Relaxed structures: amorphous Al58Hf23La19 oxide

A learned potential made each cell by melting and quenching, and DFT then relaxed it at 0 K.

A cell of the glass, with its volume free (Al23Hf9La7O63), relaxed in r2SCAN+rVV10:
102
Lattice="10.9327 0 0 0 10.9327 0 0 0 10.9327" pbc="T T T"
Al 4.565 6.856 0.101
O 7.584 10.593 0.211
Hf 1.065 0.424 0.359
Hf 8.139 1.745 0.397
O 3.328 8.116 0.447
O 8.943 3.631 0.626
O 0.764 9.314 0.608
Al 4.159 9.733 0.562
Al 9.237 9.897 0.616
La 3.508 2.945 0.768
Al 7.754 4.936 0.833
La 10.246 7.045 0.804
O 9.982 0.539 0.868
O 0.414 4.825 0.957
O 5.657 6.98 1.405
O 6.361 4.243 1.728
O 1.916 1.233 2.015
O 8.433 6.03 2.034
O 4.767 10.139 2.109
O 9.248 9.019 2.181
O 7.592 1.783 2.337
O 3.845 4.745 2.383
Al 5.366 5.592 2.38
O 4.728 1.905 2.458
Al 0.306 4.467 2.661
Al 6.196 2.761 2.818
La 6.816 9.467 2.979
O 9.741 3.82 3.306
O 10.784 6.107 3.274
O 1.671 3.71 3.448
Al 4.306 0.37 3.518
Al 9.077 5.451 3.532
Al 1.694 1.908 3.562
Al 3.059 4.826 3.923
Al 9.777 9.331 3.91
O 5.509 6.067 4.023
O 0.597 9.232 4.155
O 5.925 0.246 4.262
O 2.406 6.415 4.26
O 0.305 1.359 4.433
La 8.774 1.948 4.425
O 6.631 3.415 4.402
O 8.667 10.576 4.358
O 3.138 1.535 4.499
O 3.485 9.86 4.455
O 8.128 5.621 4.947
Hf 0.637 7.187 4.853
O 9.476 7.858 4.918
Al 6.399 5.02 5.12
O 6.786 8.495 5.14
Al 1.929 9.825 5.21
O 3.901 4.228 5.329
La 4.361 7.631 5.477
Al 7.922 7.235 5.801
Al 3.51 2.625 5.862
Al 0.556 1.629 6.145
O 1.884 8.269 6.144
O 10.356 3.185 6.235
O 0.416 5.982 6.443
La 6.504 10.636 6.421
O 1.528 0.005 6.548
O 6.365 6.241 6.469
O 1.847 2.796 6.648
O 4.636 1.798 6.897
O 7.512 1.823 6.968
O 10.187 0.834 7.145
Al 0.675 4.268 7.112
O 4.768 9.26 7.272
O 8.396 7.164 7.622
O 3.522 6.818 7.694
Hf 9.179 2.586 7.828
Al 0.268 10.482 7.811
Hf 1.492 7.148 7.91
O 10.676 8.814 7.863
O 5.451 4.501 7.964
O 1.862 5.051 8.209
O 7.775 3.967 8.266
Hf 6.024 2.576 8.38
O 7.756 9.691 8.395
La 3.355 0.443 8.497
Hf 7.023 5.809 8.467
O 10.521 4.099 8.561
Al 4.368 8.245 8.628
Al 9.058 8.531 8.562
O 5.791 0.548 8.792
Hf 3.737 4.921 8.819
O 2.638 8.814 8.919
O 1 0.124 9.258
O 3.952 2.894 9.299
O 5.311 6.84 9.376
O 9.47 1.97 9.701
Al 6.653 10.225 9.652
O 0.921 7.09 9.87
O 5.202 9.293 10.09
O 6.621 2.467 10.339
O 7.876 5.871 10.301
O 9.28 8.621 10.323
Hf 10.674 3.551 10.434
Al 1.846 8.465 10.47
O 1.292 2.419 10.688
O 3.73 5.319 10.739
O 3.13 0.07 10.866

A cell of the glass, with its volume free (Al22Hf9La8O63), relaxed in r2SCAN+rVV10:
102
Lattice="10.943 0 0 0 10.943 0 0 0 10.943" pbc="T T T"
Al 4.553 4.327 0.021
La 10.188 1.029 0.326
O 7.755 1.775 0.414
O 4.067 2.689 0.537
Al 8.371 3.539 0.546
O 2.921 5.087 0.612
O 4.394 8.96 0.616
O 5.314 0.336 0.733
Al 6.724 6.542 0.83
O 10.633 8.42 0.882
O 7.51 9.872 0.93
O 2.351 10.897 0.936
O 5.587 5.249 1.152
O 8.332 7.019 1.441
Hf 2.378 2.069 1.482
Al 6.871 0.661 1.564
O 2.138 8.098 1.597
Al 3.949 10.524 1.697
Al 3.923 7.815 1.984
Hf 8.869 8.828 2.117
Al 0.569 7.579 2.191
O 8.743 3.731 2.274
Al 2.415 5.303 2.257
O 0.735 5.855 2.27
O 5.817 7.558 2.319
O 0.448 1.856 2.431
O 9.584 10.758 2.365
O 6.485 2.175 2.619
O 3.723 1.024 2.87
O 2.248 3.697 2.981
O 3.549 6.374 3.048
O 4.084 9.27 3.067
O 6.303 10.727 3.064
Al 5.922 8.97 3.437
Al 7.783 2.913 3.504
O 10.454 8.075 3.526
Al 5.104 1.804 3.672
La 10.788 4.225 3.744
La 5.742 5.53 3.838
O 7.784 8.899 3.791
Hf 10.625 0.72 3.869
O 4.65 3.468 4.045
O 8.616 1.564 4.287
O 0.975 10.189 4.394
O 7.446 4.007 4.826
Hf 7.484 10.699 4.777
Al 10.603 9.099 4.953
O 5.878 1.222 5.204
Hf 3.061 3.986 5.161
O 1.456 5.145 5.22
O 5.666 9.186 5.185
La 3.17 9.475 5.283
O 9.47 10.426 5.261
O 0.128 2.087 5.355
O 6.944 6.639 5.506
O 9.857 4.881 5.773
O 4.222 5.205 6.193
O 2.757 2.452 6.291
Hf 8.035 5.263 6.44
O 10.675 8.525 6.555
Al 1.189 1.944 6.781
La 9.08 2.177 6.836
O 2.34 7.952 6.823
O 7.176 10.579 6.81
Al 5.639 0.709 6.859
O 4.128 10.778 6.968
La 0.421 6.324 7.054
La 6.76 8.123 7.285
O 1.298 0.255 7.372
O 8.899 6.599 7.715
Al 4.665 5.701 7.807
O 0.256 2.811 7.977
O 8.212 3.829 7.958
O 6.392 5.529 7.97
O 4.663 7.474 7.986
Al 2.897 0.201 8.196
O 6.486 1.511 8.2
Hf 10.542 9.83 8.194
Al 3.116 8.131 8.379
O 9.263 0.644 8.53
Al 7.645 10.833 8.579
O 8.6 9.223 8.699
O 3.649 1.46 9.064
Al 7.084 4.43 9.14
O 0.216 8.185 9.142
O 2.827 9.686 9.131
O 3.853 5.035 9.24
O 0.838 5.14 9.369
O 6.177 10.353 9.455
Al 0.352 3.453 9.624
O 5.85 3.507 9.927
O 2.498 7.365 9.853
Hf 5.304 1.55 9.994
Al 2.379 5.654 10.003
La 9.205 7.184 10.005
O 0.361 10.521 9.976
O 6.652 7.663 10.397
O 9.786 3.264 10.502
O 7.833 5.062 10.628
Hf 1.619 9.118 10.736
O 1.277 2.493 10.8
Al 6.05 9.288 10.867

A cell of the glass, with its volume free (Al23Hf9La7O63), relaxed in r2SCAN+rVV10:
102
Lattice="10.9372 0 0 0 10.9372 0 0 0 10.9372" pbc="T T T"
O 9.195 0.838 0.421
O 5.785 1.501 0.484
O 0.885 1.705 0.452
O 3.306 2.463 0.466
La 6.271 8.029 0.467
Al 7.554 1.649 0.694
O 8.25 3.334 0.96
La 1.914 9.395 1.084
O 8.087 6.875 1.287
Al 10.598 1.026 1.445
Al 4.734 2.501 1.444
Hf 3.77 5.558 1.353
O 0.988 7.191 1.461
Al 9.807 3.802 1.594
O 1.779 4.436 1.755
O 4.932 4.137 1.984
O 7.46 0.808 2.275
O 5.6 9.449 2.348
O 10.141 5.309 2.43
O 3.966 7.31 2.355
Al 0.929 5.798 2.51
O 10.763 10.618 2.526
O 10.326 2.418 2.574
O 2.468 0.128 2.704
Al 8.89 6.526 2.767
Al 5.961 0.144 2.898
O 4.798 1.53 2.946
O 9.642 7.987 3.35
Al 4.786 8.379 3.535
La 1.681 2.193 3.697
Al 10.652 9.346 3.699
O 1.451 8.824 4.027
O 6.708 3.076 4.144
O 3.393 3.627 4.098
O 1.669 5.813 4.115
O 7.935 6.076 4.085
La 8.565 1.439 4.205
Al 4.981 2.788 4.207
Al 2.576 10.226 4.207
O 6.557 10.788 4.558
O 5.752 7.484 4.653
O 4.119 9.611 4.67
O 9.713 10.098 4.995
O 9.092 3.576 5.095
Al 1.711 7.33 5.055
La 7.838 8.285 5.143
Al 3.276 5.034 5.16
Hf 7.381 4.598 5.267
O 2.018 0.446 5.364
O 5.194 4.842 5.559
O 3.32 6.805 5.635
O 4.765 1.838 5.706
O 0.773 2.964 6.068
O 0.466 7.626 6.161
Hf 5.442 10.844 6.259
O 9.433 1.439 6.533
Al 10.052 3.325 6.555
O 7.316 6.271 6.636
Hf 5.148 6.874 6.605
O 3.107 4.261 6.765
O 5.991 8.738 6.911
O 10.09 5.16 7.031
Hf 9.984 10.407 6.972
O 7.409 10.746 6.963
Al 2.25 0.227 7.092
O 7.105 3.429 7.07
Hf 4.992 3.345 7.293
Al 10.362 6.942 7.303
Al 1.87 3.214 7.411
O 9.153 8.421 7.357
O 3.735 10.217 7.473
O 0.807 10.417 7.652
O 5.73 1.38 7.92
O 2.645 1.72 7.913
Hf 7.844 1.685 7.929
O 5.554 5.347 8.127
O 9.574 3.071 8.417
Al 7.272 5.799 8.375
O 4.031 7.274 8.406
Hf 7.4 9.208 8.523
O 8.993 10.849 8.749
O 1.103 3.898 8.832
Al 10.431 4.763 8.79
Al 4.057 8.997 8.803
O 10.808 6.535 8.962
O 4.268 3.571 9.122
O 7.124 7.344 9.135
O 8.504 5.099 9.402
Al 4.226 5.485 9.394
O 5.65 9.659 9.427
La 4.221 1.003 9.719
O 7.622 2.159 9.83
Al 8.738 3.502 10.112
O 3.184 9.661 10.178
Al 9.471 10.389 10.375
O 2.792 5.274 10.495
O 8.214 9.179 10.487
Hf 1.669 3.49 10.803
O 10.432 4.13 10.84
O 10.892 9.5 10.773
O 5.077 6.115 10.868
La 9.983 7.318 10.9

A cell of the glass, with its volume free (Al22Hf9La8O63), relaxed in r2SCAN+rVV10:
102
Lattice="10.9083 0 0 0 10.9083 0 0 0 10.9083" pbc="T T T"
O 1.796 9.29 0.405
O 9.295 3.329 0.461
Hf 10.864 8.776 0.465
Hf 0.383 2.824 0.571
Al 3.738 4.574 0.579
O 8.622 6.334 0.598
O 1.815 1.282 0.832
O 4.517 8.776 1.085
O 7.932 0.849 1.259
Al 1.215 5.614 1.288
La 7.39 4.281 1.421
O 2.924 5.944 1.401
O 5.772 6.386 1.467
O 4.77 3.821 1.794
O 9.448 8.683 1.903
La 5.898 10.544 1.961
O 10.69 1.585 2.138
O 0.836 4.108 2.103
O 0.325 6.928 2.081
Al 9.266 6.84 2.215
Al 1.443 0.835 2.538
Al 9.023 1.238 2.578
Hf 4.402 7.401 2.555
O 9.254 5.175 2.838
O 3.094 10.899 3.231
O 8.473 2.685 3.4
Al 4.983 4.474 3.418
O 2.576 8.058 3.415
O 0.592 10.295 3.365
O 2.266 2.249 3.493
O 5.488 8.769 3.541
O 8.609 0 3.732
Al 1.439 3.779 3.71
O 6.688 4.691 3.702
O 8.414 7.36 3.733
O 5.58 0.96 3.821
Al 1.225 6.971 3.761
Hf 9.586 9.205 3.947
Al 3.861 1.528 3.999
Al 9.54 3.938 3.994
O 4.389 5.983 4.108
Al 2.09 9.63 4.06
O 1.651 5.392 4.265
O 4.438 3.266 4.546
Al 7.695 5.922 4.528
O 0.07 3.182 4.704
O 0.245 8.015 4.755
La 7.162 2.265 5.419
O 8.736 4.694 5.373
La 5.221 9.875 5.555
O 3.862 1.238 5.778
Al 4.718 6.22 5.835
O 6.507 6.439 5.781
O 8.873 9.13 5.783
O 2.457 9.801 5.777
Al 4.041 3.129 6.272
Al 0.55 2.883 6.396
O 4.273 7.785 6.436
O 6.965 0.262 6.671
O 2.315 2.905 6.773
O 0.365 1.195 6.909
O 4.159 4.891 6.916
Hf 2.429 0.591 7.052
O 8.897 6.544 7.113
Al 8.097 9.902 7.136
O 5.594 2.815 7.156
O 0.092 4.365 7.186
Al 9.252 4.77 7.176
La 10.645 8.054 7.168
Al 7.227 7.01 7.298
O 8.488 3.114 7.371
O 6.957 8.68 7.738
O 4.091 10.423 7.717
O 1.803 6.958 7.847
Hf 3.016 8.545 7.786
O 1.351 9.775 8.108
O 9.562 10.04 8.066
O 6.456 6.012 8.515
La 2.006 4.806 8.576
Hf 5.484 4.216 8.722
Hf 0.053 0.342 8.835
La 5.738 0.736 8.904
O 2.084 1.071 9.024
O 9.2 4.925 9.028
O 8.106 0.999 9.367
O 4.322 2.557 9.402
Hf 8.727 2.941 9.406
O 10.711 2.247 9.541
O 3.917 8.47 9.531
O 10.406 7.617 9.848
O 4.262 5.253 9.94
O 6.845 3.495 9.995
Al 9.808 5.99 10.234
Al 3.026 1.712 10.415
La 6.036 7.543 10.357
O 0.458 5.205 10.663
O 6.962 9.736 10.682
O 10.096 10.481 10.657
Al 8.334 10.826 10.731
O 4.157 0.281 10.813
O 2.416 3.491 10.827
Al 3.433 9.552 10.863

A cell of the glass, with its volume free (Al23Hf9La7O63), relaxed in r2SCAN+rVV10:
102
Lattice="10.7785 0 0 0 10.7785 0 0 0 10.7785" pbc="T T T"
O 3.647 10.252 0.023
Al 6.726 1.28 0.062
O 4.026 7.495 0.117
La 2.181 5.177 0.216
O 9.978 6.357 0.211
La 6.004 5.991 0.425
O 7.464 3.964 0.584
O 4.317 4.347 0.594
Al 7.72 9.245 0.719
O 8.256 1.521 0.952
O 0.512 3.871 1.126
Hf 9.408 4.764 1.237
O 6.304 8.311 1.167
O 1.744 7.054 1.318
O 5.754 1.863 1.403
O 2.706 2.06 1.403
O 10.643 1.308 1.488
O 1.711 9.467 1.771
O 8.794 9.793 1.936
Al 1.066 2.512 2.067
Al 7.37 2.822 2.11
O 7.827 6.085 2.104
Hf 4.364 3.26 2.19
Al 9.187 0.683 2.405
La 3.198 0.069 2.631
Al 2.049 7.996 2.711
O 8.967 3.379 2.771
Al 5.668 8.372 2.842
O 5.398 10.149 2.869
O 6.169 3.947 2.967
O 2.832 4.212 2.951
O 10.199 5.553 2.99
La 9.393 7.728 3.153
O 3.708 8.239 3.271
O 7.598 1.37 3.44
O 5.426 6.508 3.372
Al 6.878 5.506 3.486
Al 6.045 0.638 3.827
O 1.155 2.441 3.884
O 0.894 7.917 3.939
O 7.122 8.335 3.963
O 9.893 0.478 4.086
O 4.675 1.806 4.093
Al 9.615 4.342 4.204
Al 2.075 4.172 4.519
Al 4.169 6.995 4.537
O 2.137 0.037 4.818
O 8.032 5.142 4.754
O 2.76 6.004 4.824
Al 0.672 0.971 4.869
O 0.441 4.647 5.174
O 9.755 7.302 5.433
O 6.477 10.67 5.361
Hf 8.522 1.262 5.477
O 9.105 3.113 5.525
Al 6.52 8.874 5.514
Hf 0.934 6.747 5.556
Al 4.662 2.529 5.741
O 4.904 8.149 5.676
O 3.249 3.641 5.887
O 6.462 2.632 6.097
Al 7.403 4.225 6.222
O 10.574 1.055 6.474
O 6.12 5.416 6.461
La 3.5 9.98 6.59
O 1.87 8.111 6.686
Al 9.068 7.712 6.919
O 7.531 8.519 6.887
O 4.468 1.554 7.202
O 7.918 0.737 7.316
O 1.523 5.625 7.28
Al 2.952 4.599 7.413
Al 6.2 1.296 7.639
La 10.489 3.832 7.784
O 8.242 3.958 7.771
O 9.743 9.128 7.818
O 2.096 0.226 8.037
O 3.92 5.981 7.968
Al 5.72 6.073 8.01
O 9.659 6.481 8.021
Al 2.544 7.176 8.045
O 5.786 10.32 8.22
Hf 0.159 0.04 8.359
Hf 7.837 9.864 8.576
O 3.425 8.647 8.684
O 2.426 3.678 8.789
O 6.096 7.534 8.987
O 6.329 4.934 9.207
O 6.577 2.111 9.286
O 9.194 0.391 9.516
O 0.562 1.688 9.522
Al 7.585 3.702 9.45
O 1.515 7.008 9.496
Hf 10.264 7.628 9.541
La 2.979 1.614 9.593
O 0.605 9.385 9.83
Hf 5.053 8.975 9.882
O 9.376 3.378 9.978
O 8.5 8.528 10.105
O 6.736 10.34 10.489
Al 9.857 1.715 10.6
Hf 2.271 8.631 10.748

A cell of the glass, with its volume free (Al23Hf9La7O63), relaxed in r2SCAN+rVV10:
102
Lattice="10.9186 0 0 0 10.9186 0 0 0 10.9186" pbc="T T T"
O 4.648 1.137 0.115
O 4.846 6.757 0.301
La 10.722 9.5 0.543
Al 4.038 2.675 0.639
Al 8.993 2.805 0.582
La 1.083 3.902 0.572
O 4.886 4.223 0.584
Hf 9.163 6.312 0.598
O 0.296 6.552 0.621
O 8.167 10.017 0.561
O 1.606 10.907 0.815
O 4.776 9.543 0.961
O 10.459 2.058 1.179
O 7.329 7.361 1.329
Hf 6.252 5.53 1.371
Al 4.969 0.31 1.6
Hf 3.528 8.069 1.577
O 2.724 2.76 1.829
O 8.038 2.706 2.063
O 8.257 5.249 2.292
Al 7.977 10.104 2.32
O 6.544 0.205 2.367
O 5.189 2.213 2.402
O 9.648 7.504 2.424
O 3.09 6.299 2.51
Al 2.038 10.648 2.498
O 1.814 8.885 2.55
O 9.621 10.618 2.573
Al 10.355 1.242 2.708
O 0.782 4.557 2.773
O 3.679 0.259 2.941
Al 6.814 1.885 3.099
O 6.08 6.18 3.299
Al 8.62 3.906 3.381
La 0.84 6.806 3.389
Hf 7.911 7.133 3.418
O 0.967 0.773 3.457
O 4.346 8.239 3.522
Hf 3.457 2.491 3.619
O 7.426 9.017 3.621
O 9.858 2.515 3.935
O 4.362 4.195 3.951
Al 0.28 3.738 4.191
Hf 4.224 6.285 4.234
O 7.166 3.452 4.283
O 9.822 4.923 4.448
O 7.517 0.97 4.503
La 5.371 10.007 4.509
O 1.652 2.824 4.843
Al 1.106 1.153 5.232
O 4.77 1.976 5.181
Al 5.681 3.614 5.237
O 2.444 6.201 5.191
O 7.981 6.599 5.445
O 2.193 10.805 5.623
Hf 8.58 1.932 5.87
O 5.246 5.149 5.986
Al 9.338 5.47 6.127
O 5.343 7.938 6.144
O 10.594 1.193 6.252
O 10.81 6.53 6.316
O 9.041 3.753 6.638
Al 6.939 7.281 6.74
O 5.831 10.79 6.687
Al 5.219 1.505 6.845
O 6.557 2.717 6.813
O 2.463 8.38 6.868
Al 1.492 9.795 6.855
O 10.637 9.347 7.016
Hf 1.791 6.208 7.095
O 8.546 0.525 7.325
Al 4.109 8.218 7.456
O 7.845 8.636 7.463
O 2.172 4.333 7.618
Al 4.955 5.529 7.628
Al 7.232 10.305 7.6
Al 10.359 0.087 7.794
O 8.882 6 7.821
O 3.911 1.755 7.926
O 3.662 6.591 8.021
O 6.375 6.37 8.149
Hf 9.832 7.721 8.055
O 1.269 10.877 8.252
Al 3.224 3.241 8.524
La 7.726 4.13 8.721
O 0.748 7.103 8.743
O 4.581 9.136 8.818
O 4.697 4.338 8.878
O 6.899 10.542 9.271
O 9.833 10.691 9.492
La 3.126 10.788 9.751
O 9.224 7.737 10.015
Al 8.253 0.274 10.125
O 8.175 2.038 10.184
O 2.815 2.829 10.173
La 6.471 8.415 10.215
Al 4.167 5.344 10.319
Al 1.497 6.934 10.312
O 2.476 5.525 10.367
O 7.36 5.438 10.635
O 2.282 8.38 10.837
O 9.631 4.346 10.893
